Relaxed structures: Pm-3n Nb3Sn(100) on P41212 SiO2(001)

4 cells of Nb3Sn(100) on 5 of SiO2(001), with [010] along [120]; the film is strained by +4.7% and +4.7% in the plane and −3.2% along its normal. The learned potential PET-MAD placed the film on the substrate, for up to three pairs of terminations. DFT then relaxed up to 6 Å on each side of the interface, with the rest of the substrate held and the rest of the film rigid, and the same atoms of each slab alone.

The strained slab of Pm-3n Nb3Sn(100) alone (60 Nb and 20 Sn atoms), relaxed in r2SCAN+rVV10:
80
Lattice="4.9536 9.9073 0 -9.9073 4.9536 0 0 0 25.6" pbc="T T F"
Nb -3.422 5.545 6.941
Nb -6.295 6.983 6.942
Nb 4.005 8.025 6.939
Nb 1.137 9.459 6.941
Sn -3.616 2.55 7.931
Sn -8.573 5.028 7.93
Sn -1.142 7.499 7.93
Sn -6.099 9.978 7.931
Nb -0.475 2.646 8.284
Nb 0.665 4.929 8.284
Nb -2.954 10.07 8.284
Nb -1.807 12.365 8.284
Nb -5.505 4.967 8.448
Nb 1.925 7.444 8.447
Nb -4.209 7.56 8.448
Nb 3.222 10.037 8.447
Nb -2.341 5.005 9.297
Nb -7.372 7.521 9.297
Nb 0.053 10.001 9.293
Nb -4.812 12.433 9.293
Nb 0.101 0.725 10.684
Nb -2.348 1.951 10.68
Nb -4.883 3.146 10.681
Nb -7.33 4.368 10.677
Nb 2.549 5.621 10.684
Nb 0.098 6.844 10.679
Nb -2.379 8.155 10.681
Nb -4.824 9.379 10.678
Sn 0.102 3.785 10.806
Sn -2.376 11.215 10.806
Sn -4.852 6.261 10.862
Sn 2.579 8.738 10.861
Nb -2.369 5.02 12.013
Nb -7.332 7.501 12.011
Nb 0.099 9.978 12.011
Nb -4.846 12.451 12.013
Sn -3.618 2.548 13.296
Nb -0.542 2.507 13.294
Sn -8.572 5.025 13.296
Nb -5.495 4.984 13.294
Nb 0.737 5.064 13.295
Nb -4.217 7.541 13.295
Sn -1.142 7.502 13.296
Nb 1.935 7.46 13.294
Nb -3.019 9.937 13.294
Sn -6.095 9.979 13.296
Nb 3.214 10.018 13.295
Nb -1.74 12.495 13.295
Nb -2.374 5.024 14.595
Nb -7.327 7.5 14.595
Nb 0.103 9.977 14.595
Nb -4.851 12.454 14.595
Sn 0.104 3.784 15.744
Sn -4.85 6.261 15.744
Sn 2.581 8.738 15.744
Sn -2.373 11.215 15.744
Nb 0.071 0.709 15.929
Nb -2.339 1.909 15.909
Nb -4.883 3.186 15.929
Nb -7.293 4.386 15.909
Nb 2.548 5.663 15.929
Nb 0.137 6.862 15.909
Nb -2.406 8.14 15.929
Nb -4.816 9.339 15.909
Nb -2.361 5.021 17.258
Nb -7.315 7.497 17.258
Nb 0.116 9.974 17.258
Nb -4.838 12.451 17.258
Nb -0.448 2.566 18.2
Nb -5.401 5.043 18.2
Nb 0.727 4.97 18.2
Nb -4.227 7.446 18.2
Nb 2.029 7.519 18.2
Nb 3.204 9.923 18.2
Nb -2.924 9.996 18.2
Nb -1.75 12.4 18.2
Sn -3.584 2.535 18.561
Sn -8.538 5.011 18.561
Sn -1.108 7.488 18.561
Sn -6.061 9.965 18.561

The interface (60 Nb, 110 O, 55 Si and 20 Sn atoms), relaxed in r2SCAN+rVV10:
245
Lattice="4.9536 9.9073 0 -9.9073 4.9536 0 0 0 44.8" pbc="T T F"
O -1.911 1.301 6.915
O -6.865 6.255 6.915
O -1.911 6.255 6.915
O 3.043 6.255 6.915
O -1.911 11.208 6.915
Si -8.001 5.896 7.84
Si -3.047 5.896 7.84
Si 1.906 5.896 7.84
Si -3.047 10.85 7.84
Si 1.906 10.85 7.84
O -8.646 4.457 8.14
O -3.693 4.457 8.14
O 1.261 4.457 8.14
O -3.693 9.41 8.14
O 1.261 9.41 8.14
O -3.732 1.936 8.912
O -8.686 6.889 8.912
O -3.732 6.889 8.912
O 1.221 6.889 8.912
O -3.732 11.843 8.912
Si -3.45 3.454 9.387
Si 1.504 3.454 9.387
Si -3.45 8.407 9.387
Si 1.504 8.407 9.387
Si -3.45 13.361 9.387
O -6.868 3.633 9.86
O -1.915 3.633 9.86
O -6.868 8.587 9.86
O -1.915 8.587 9.86
O 3.039 8.587 9.86
O -4.394 3.786 10.648
O 0.56 3.786 10.648
O -4.394 8.74 10.648
O 0.56 8.74 10.648
O -4.394 13.693 10.648
Si -5.921 3.989 11.115
Si -0.968 3.989 11.115
Si -5.922 8.943 11.115
Si -0.968 8.943 11.115
Si 3.986 8.942 11.115
O -6.139 5.525 11.558
O -1.185 5.525 11.558
O -6.139 10.479 11.558
O -1.185 10.478 11.558
O 3.769 10.479 11.558
O -1.302 3.046 12.379
O -6.256 7.999 12.379
O -1.303 7.999 12.379
O 3.651 7.999 12.379
O -1.303 12.953 12.379
Si -1.513 1.512 12.829
Si -6.466 6.466 12.829
Si -1.513 6.466 12.829
Si -6.466 11.42 12.829
Si -1.513 11.42 12.829
O -7.999 6.256 13.279
O -3.046 6.256 13.279
O 1.908 6.256 13.279
O -3.046 11.21 13.279
O 1.908 11.21 13.279
O -0.569 1.174 14.093
O -5.523 6.128 14.093
O -0.569 6.128 14.093
O -5.523 11.082 14.093
O -0.569 11.082 14.093
Si -8.943 5.918 14.543
Si -3.989 5.918 14.543
Si 0.964 5.918 14.543
Si -3.989 10.872 14.543
Si 0.964 10.872 14.543
O -8.733 4.385 14.993
O -3.779 4.385 14.993
O 1.174 4.385 14.993
O -3.779 9.338 14.993
O 1.174 9.338 14.993
O -3.651 1.908 15.807
O -8.605 6.862 15.807
O -3.651 6.862 15.807
O 1.302 6.862 15.807
O -3.651 11.815 15.807
Si -3.441 3.441 16.257
Si 1.512 3.441 16.257
Si -3.441 8.395 16.257
Si 1.513 8.395 16.257
Si -3.441 13.348 16.257
O -6.862 3.651 16.707
O -1.908 3.651 16.707
O -6.862 8.605 16.707
O -1.908 8.605 16.707
O 3.046 8.605 16.707
O -4.385 3.779 17.521
O 0.569 3.779 17.521
O -4.385 8.733 17.521
O 0.569 8.733 17.521
O -4.385 13.687 17.521
Si -5.918 3.989 17.971
Si -0.964 3.989 17.971
Si -5.918 8.943 17.971
Si -0.964 8.943 17.971
Si 3.989 8.943 17.971
O -6.128 5.523 18.421
O -1.174 5.523 18.421
O -6.128 10.476 18.421
O -1.174 10.476 18.421
O 3.779 10.476 18.421
O -1.302 3.046 19.235
O -6.256 7.999 19.235
O -1.303 7.999 19.235
O 3.651 7.999 19.235
O -1.303 12.953 19.235
Si -1.513 1.512 19.684
Si -6.466 6.466 19.684
Si -1.513 6.466 19.684
Si -6.466 11.42 19.684
Si -1.513 11.42 19.684
O -8.036 6.215 19.965
O 1.917 6.127 20.087
O 1.906 11.229 20.147
O -3.04 6.293 20.177
O -3.046 11.271 20.18
O -0.576 1.166 20.943
O -0.541 6.14 20.948
O -5.536 6.107 20.96
O -5.498 11.092 20.963
O -0.608 11.174 20.97
Si -8.928 5.832 21.235
Si 0.991 5.88 21.387
Si -3.99 5.958 21.446
Si 0.908 10.871 21.363
Si -3.958 10.958 21.482
O 0.924 9.285 21.654
O -3.8 14.214 21.695
O -3.671 4.429 21.888
O 1.086 4.369 21.965
O -3.574 9.464 21.979
O -8.469 6.733 22.468
O 1.531 6.881 22.534
O -3.72 1.861 22.672
O -3.712 6.949 22.697
O -3.689 11.937 22.77
Si 1.528 8.452 22.895
Si 1.583 3.27 23.031
Si -3.499 3.41 23.133
O 3.004 9.102 23.087
Si -3.499 13.511 23.125
Si -3.379 8.456 23.235
O -6.763 8.421 23.367
O -1.948 3.428 23.661
O -7.021 4.043 23.692
O -1.892 8.443 23.86
O 0.695 8.64 24.244
Si 3.815 9.93 24.22
O -4.637 14.028 24.237
O 0.579 3.179 24.35
O -4.503 3.867 24.296
Si -0.92 2.427 24.45
O -4.431 8.913 24.387
Si -5.993 8.69 24.812
Si -6 4.037 25.028
Si -0.721 8.39 25.057
O -0.669 6.801 25.59
O -1.397 12.395 25.608
O 3.169 9.563 25.692
O -5.928 7.326 25.822
O -1.329 2.372 26.004
Nb -2.366 5.767 26.317
Nb -0.588 10.741 26.373
Nb -5.151 13.188 26.419
Nb -7.858 8.408 26.464
Nb -5.963 5.732 27.314
Sn -6.697 10.971 27.379
Nb 0.179 6.038 27.521
Nb 1.724 8.521 27.475
Nb 2.714 10.968 27.486
Nb -2.235 13.221 27.503
Sn -4.045 3.496 27.616
Sn -8.9 5.851 27.604
Nb -5.035 8.481 27.576
Sn -2.048 8.568 27.603
Nb -1.102 3.66 27.658
Nb -3.702 10.986 27.711
Nb -2.853 6.012 28.753
Nb -0.42 10.881 28.806
Nb -5.392 13.449 28.848
Nb -7.79 8.563 28.861
Nb -0.383 7.907 30.011
Nb -5.386 10.304 30.022
Nb -0.414 1.703 30.078
Nb -2.789 2.931 30.149
Nb -5.392 4.11 30.107
Nb 2.027 6.722 30.08
Sn -5.356 7.159 30.071
Sn 2.064 9.77 30.092
Sn -0.369 4.842 30.152
Nb -7.777 5.35 30.177
Nb -2.994 9.15 30.197
Sn -2.889 12.207 30.156
Nb -2.869 6.012 31.429
Nb -7.82 8.454 31.432
Nb -0.402 10.998 31.437
Nb -5.369 13.485 31.444
Sn -4.117 3.543 32.666
Nb -1.04 3.502 32.665
Sn -9.071 6.02 32.666
Nb -5.994 5.979 32.665
Nb 0.238 6.059 32.666
Nb -4.715 8.536 32.666
Sn -1.64 8.497 32.666
Nb 1.436 8.455 32.665
Nb -3.517 10.932 32.665
Sn -6.594 10.974 32.666
Nb 2.715 11.013 32.666
Nb -2.239 13.49 32.666
Nb -2.872 6.018 33.965
Nb -7.826 8.495 33.965
Nb -0.395 10.972 33.965
Nb -5.349 13.449 33.965
Sn -0.395 4.779 35.115
Sn -5.348 7.256 35.115
Sn 2.082 9.733 35.115
Sn -2.872 12.21 35.115
Nb -0.428 1.704 35.3
Nb -2.838 2.904 35.279
Nb -5.381 4.181 35.3
Nb -7.792 5.38 35.279
Nb 2.049 6.658 35.3
Nb -0.361 7.857 35.279
Nb -2.905 9.134 35.3
Nb -5.315 10.334 35.279
Nb -2.86 6.015 36.629
Nb -7.813 8.492 36.629
Nb -0.383 10.969 36.629
Nb -5.337 13.446 36.629
Nb -0.946 3.561 37.57
Nb -5.9 6.037 37.57
Nb 0.228 5.965 37.571
Nb -4.725 8.441 37.571
Nb 1.531 8.514 37.57
Nb 2.705 10.918 37.571
Nb -3.423 10.991 37.57
Nb -2.248 13.395 37.571
Sn -4.083 3.529 37.931
Sn -9.037 6.006 37.931
Sn -1.606 8.483 37.931
Sn -6.56 10.96 37.931

The interface (60 Nb, 110 O, 55 Si and 20 Sn atoms), relaxed in r2SCAN+rVV10:
245
Lattice="4.9536 9.9073 0 -9.9073 4.9536 0 0 0 44.8" pbc="T T F"
O -0.788 1.311 6.862
O -5.742 6.264 6.862
O -0.788 6.264 6.862
O -5.742 11.218 6.862
O -0.788 11.218 6.862
Si -9.432 5.897 7.606
Si -4.478 5.897 7.606
Si 0.475 5.897 7.606
Si -4.478 10.851 7.606
Si 0.475 10.851 7.606
O -8.805 4.433 7.773
O -3.851 4.433 7.773
O 1.103 4.433 7.773
O -3.851 9.386 7.773
O 1.103 9.386 7.773
O -3.611 1.916 8.542
O -8.564 6.87 8.542
O -3.611 6.87 8.542
O 1.343 6.87 8.542
O -3.611 11.824 8.542
Si -3.424 3.457 8.992
Si 1.529 3.457 8.992
Si -3.424 8.41 8.992
Si 1.529 8.41 8.992
Si -3.424 13.364 8.992
O -6.844 3.668 9.429
O -1.89 3.668 9.429
O -6.844 8.622 9.429
O -1.89 8.622 9.429
O 3.064 8.622 9.429
O -4.367 3.775 10.271
O 0.586 3.775 10.271
O -4.367 8.728 10.271
O 0.586 8.728 10.271
O -4.367 13.682 10.271
Si -5.907 3.99 10.705
Si -0.954 3.99 10.705
Si -5.907 8.944 10.705
Si -0.954 8.944 10.705
Si 4 8.944 10.705
O -6.117 5.529 11.143
O -1.163 5.529 11.143
O -6.117 10.483 11.143
O -1.163 10.483 11.143
O 3.79 10.483 11.143
O -1.302 3.046 11.963
O -6.256 7.999 11.963
O -1.303 7.999 11.963
O 3.651 7.999 11.963
O -1.303 12.953 11.963
Si -1.513 1.512 12.412
Si -6.466 6.466 12.412
Si -1.513 6.466 12.412
Si -6.466 11.42 12.412
Si -1.513 11.42 12.412
O -7.999 6.256 12.862
O -3.046 6.256 12.862
O 1.908 6.256 12.862
O -3.046 11.21 12.862
O 1.908 11.21 12.862
O -0.569 1.174 13.676
O -5.523 6.128 13.676
O -0.569 6.128 13.676
O -5.523 11.082 13.676
O -0.569 11.082 13.676
Si -8.943 5.918 14.126
Si -3.989 5.918 14.126
Si 0.964 5.918 14.126
Si -3.989 10.872 14.126
Si 0.964 10.872 14.126
O -8.733 4.385 14.576
O -3.779 4.385 14.576
O 1.174 4.385 14.576
O -3.779 9.338 14.576
O 1.174 9.338 14.576
O -3.651 1.908 15.39
O -8.605 6.862 15.39
O -3.651 6.862 15.39
O 1.302 6.862 15.39
O -3.651 11.815 15.39
Si -3.441 3.441 15.84
Si 1.512 3.441 15.84
Si -3.441 8.395 15.84
Si 1.513 8.395 15.84
Si -3.441 13.348 15.84
O -6.862 3.651 16.29
O -1.908 3.651 16.29
O -6.862 8.605 16.29
O -1.908 8.605 16.29
O 3.046 8.605 16.29
O -4.385 3.779 17.104
O 0.569 3.779 17.104
O -4.385 8.733 17.104
O 0.569 8.733 17.104
O -4.385 13.687 17.104
Si -5.918 3.989 17.554
Si -0.964 3.989 17.554
Si -5.918 8.943 17.554
Si -0.964 8.943 17.554
Si 3.989 8.943 17.554
O -6.128 5.523 18.004
O -1.174 5.523 18.004
O -6.128 10.476 18.004
O -1.174 10.476 18.004
O 3.779 10.476 18.004
O -1.302 3.046 18.818
O -6.256 7.999 18.818
O -1.303 7.999 18.818
O 3.651 7.999 18.818
O -1.303 12.953 18.818
Si -1.513 1.512 19.268
Si -6.466 6.466 19.268
Si -1.513 6.466 19.268
Si -6.466 11.42 19.268
Si -1.513 11.42 19.268
O 1.856 11.096 19.44
O -3.087 11.261 19.521
O 1.954 6.137 19.821
O -3.009 6.258 19.843
O -7.982 6.335 19.856
O -0.612 1.128 20.528
O -5.508 6.038 20.498
O -0.531 6.122 20.523
O -5.5 11.202 20.548
O -0.557 11.158 20.543
Si -3.946 10.913 20.824
Si 1.018 10.853 20.788
Si -9.002 5.935 21.055
Si -4.009 5.946 21.083
Si 0.968 5.932 21.09
O -3.774 9.327 21.067
O 1.085 9.324 21.287
O -8.748 4.406 21.491
O -3.689 4.492 21.699
O -3.141 1.897 21.818
O 1.103 4.464 21.778
O -3.352 11.772 22.056
O -3.911 7.022 22.298
O 1.3 6.96 22.293
O -8.932 6.883 22.373
Si -3.74 8.61 22.505
Si -3.48 3.214 22.667
Si 1.324 8.53 22.668
Si -3.523 13.254 22.684
Si 1.239 3.395 22.978
O -2.284 8.882 23.118
O 2.739 8.991 23.275
O -4.844 2.753 23.377
O -4.892 9.34 23.394
O -7.173 3.832 23.488
O -7.187 8.269 23.621
O -2.231 3.475 23.66
O -4.767 13.14 23.687
O 0.195 8.846 23.772
O 0.265 3.776 24.283
Si -5.868 3.487 24.403
Si 3.85 8.798 24.44
Si -1.295 8.962 24.385
Si -6.126 9.194 24.437
O -5.04 4.889 24.808
Si -1.293 3.793 24.946
O -7.044 10.454 24.985
O -0.642 0.409 25.083
O -1.445 10.413 25.193
O -1.86 5.239 25.554
Nb 0.119 1.854 26.574
Nb 1.67 4.387 26.621
Nb 2.955 6.802 26.64
Sn -3.112 1.88 26.664
Sn -7.895 4.318 26.741
Nb -4.858 4.409 26.681
Nb -3.054 6.586 26.653
Sn 0.084 6.95 26.683
Sn -4.943 9.002 26.695
Nb -1.139 11.873 26.66
Nb -1.98 9.077 26.807
Nb 3.921 9.372 26.892
Nb -1.486 4.235 27.626
Nb -6.609 6.763 27.84
Nb 0.977 9.358 27.948
Nb -4.094 11.721 27.89
Nb -6.561 9.859 29.037
Nb -1.57 1.308 29.134
Sn 0.883 3.071 29.138
Nb -1.584 7.297 29.073
Nb -6.516 3.724 29.22
Nb -9.091 5.037 29.242
Sn -4.054 5.548 29.193
Nb 0.959 6.044 29.24
Sn -1.583 10.545 29.208
Nb -4.132 2.497 29.257
Sn 3.348 7.979 29.269
Nb -3.955 8.58 29.286
Nb -1.559 4.308 30.405
Nb -6.56 6.798 30.419
Nb 0.897 9.294 30.484
Nb -4.054 11.748 30.456
Nb 0.227 1.816 31.741
Sn -2.849 1.855 31.741
Sn -7.802 4.332 31.741
Nb -4.727 4.293 31.741
Nb 1.509 4.373 31.741
Nb -3.445 6.849 31.741
Sn -0.372 6.809 31.741
Nb 2.704 6.77 31.741
Nb -2.25 9.246 31.741
Sn -5.326 9.286 31.741
Nb 3.986 9.326 31.741
Nb -0.968 11.803 31.741
Nb -1.611 4.333 33.021
Nb -6.564 6.81 33.021
Nb 0.866 9.287 33.021
Nb -4.088 11.763 33.021
Sn 0.869 3.089 34.22
Sn -4.085 5.566 34.22
Sn 3.346 8.042 34.22
Sn -1.608 10.519 34.22
Nb -1.562 1.205 34.367
Nb -4.125 2.488 34.381
Nb -6.516 3.682 34.367
Nb -9.079 4.965 34.381
Nb 0.914 6.159 34.367
Nb -1.648 7.442 34.381
Nb -4.039 8.636 34.367
Nb -6.602 9.918 34.381
Nb -1.617 4.331 35.625
Nb -6.571 6.808 35.625
Nb 0.86 9.285 35.625
Nb -4.094 11.761 35.625
Nb 0.303 1.862 36.724
Nb -4.65 4.339 36.724
Nb 1.511 4.278 36.729
Nb -3.442 6.754 36.729
Nb 2.78 6.816 36.724
Nb 3.988 9.231 36.729
Nb -2.174 9.293 36.724
Nb -0.965 11.708 36.729
Sn -2.808 1.83 37.112
Sn -7.761 4.307 37.112
Sn -0.331 6.783 37.112
Sn -5.285 9.26 37.112
Nb -1.928 4.486 37.959
Nb -6.882 6.963 37.959
Nb 0.549 9.44 37.959
Nb -4.405 11.917 37.959

The strained slab of Pm-3n Nb3Sn(100) alone (60 Nb and 20 Sn atoms), relaxed in r2SCAN+rVV10:
80
Lattice="4.9536 9.9073 0 -9.9073 4.9536 0 0 0 25.6" pbc="T T F"
Sn -2.746 1.754 7.044
Sn -7.691 4.207 7.05
Sn -0.268 6.705 7.046
Sn -5.214 9.158 7.049
Nb 0.276 1.587 7.431
Nb -4.672 4.088 7.434
Nb 1.661 4.374 7.431
Nb 2.757 6.535 7.433
Nb -3.291 6.826 7.434
Nb -2.195 9.037 7.435
Nb 4.138 9.333 7.432
Nb -0.811 11.783 7.435
Nb -1.572 4.263 8.422
Nb -6.514 6.712 8.421
Nb 0.903 9.218 8.422
Nb -4.04 11.667 8.421
Nb -4.078 2.407 9.689
Nb -9.021 4.879 9.689
Nb -1.6 7.361 9.689
Nb -6.544 9.833 9.688
Nb -1.551 1.145 9.767
Sn 0.886 3.022 9.826
Nb -6.498 3.623 9.774
Sn -4.068 5.5 9.834
Nb 0.925 6.097 9.769
Sn 3.361 7.977 9.825
Nb -4.021 8.575 9.775
Sn -1.593 10.455 9.833
Nb -1.591 4.263 11.026
Nb -6.546 6.736 11.025
Nb 0.884 9.217 11.025
Nb -4.07 11.691 11.023
Sn -2.867 1.803 12.325
Nb 0.208 1.763 12.325
Nb -4.745 4.24 12.325
Sn -7.821 4.279 12.325
Nb 1.49 4.32 12.325
Nb 2.685 6.717 12.325
Nb -3.464 6.797 12.325
Sn -0.391 6.756 12.325
Sn -5.344 9.233 12.325
Nb -2.268 9.194 12.325
Nb 3.967 9.274 12.325
Nb -0.987 11.75 12.325
Nb -1.629 4.28 13.605
Nb -6.583 6.757 13.605
Nb 0.847 9.234 13.605
Nb -4.106 11.711 13.605
Sn 0.851 3.036 14.804
Sn -4.103 5.513 14.804
Sn 3.327 7.99 14.804
Sn -1.626 10.466 14.804
Nb -1.581 1.152 14.951
Nb -4.143 2.435 14.965
Nb -6.535 3.629 14.951
Nb -9.097 4.912 14.965
Nb 0.896 6.106 14.951
Nb -1.667 7.389 14.965
Nb -4.058 8.583 14.951
Nb -6.62 9.866 14.965
Nb -1.636 4.278 16.209
Nb -6.589 6.755 16.209
Nb 0.841 9.232 16.209
Nb -4.112 11.709 16.209
Nb 0.285 1.809 17.308
Nb 1.493 4.225 17.313
Nb -4.669 4.286 17.308
Nb -3.461 6.702 17.313
Nb 2.761 6.763 17.308
Nb -2.192 9.24 17.308
Nb 3.97 9.179 17.313
Nb -0.984 11.655 17.313
Sn -2.826 1.777 17.696
Sn -7.78 4.254 17.696
Sn -0.35 6.731 17.696
Sn -5.303 9.207 17.696
Nb -1.947 4.434 18.543
Nb -6.9 6.91 18.543
Nb 0.53 9.387 18.543
Nb -4.423 11.864 18.543
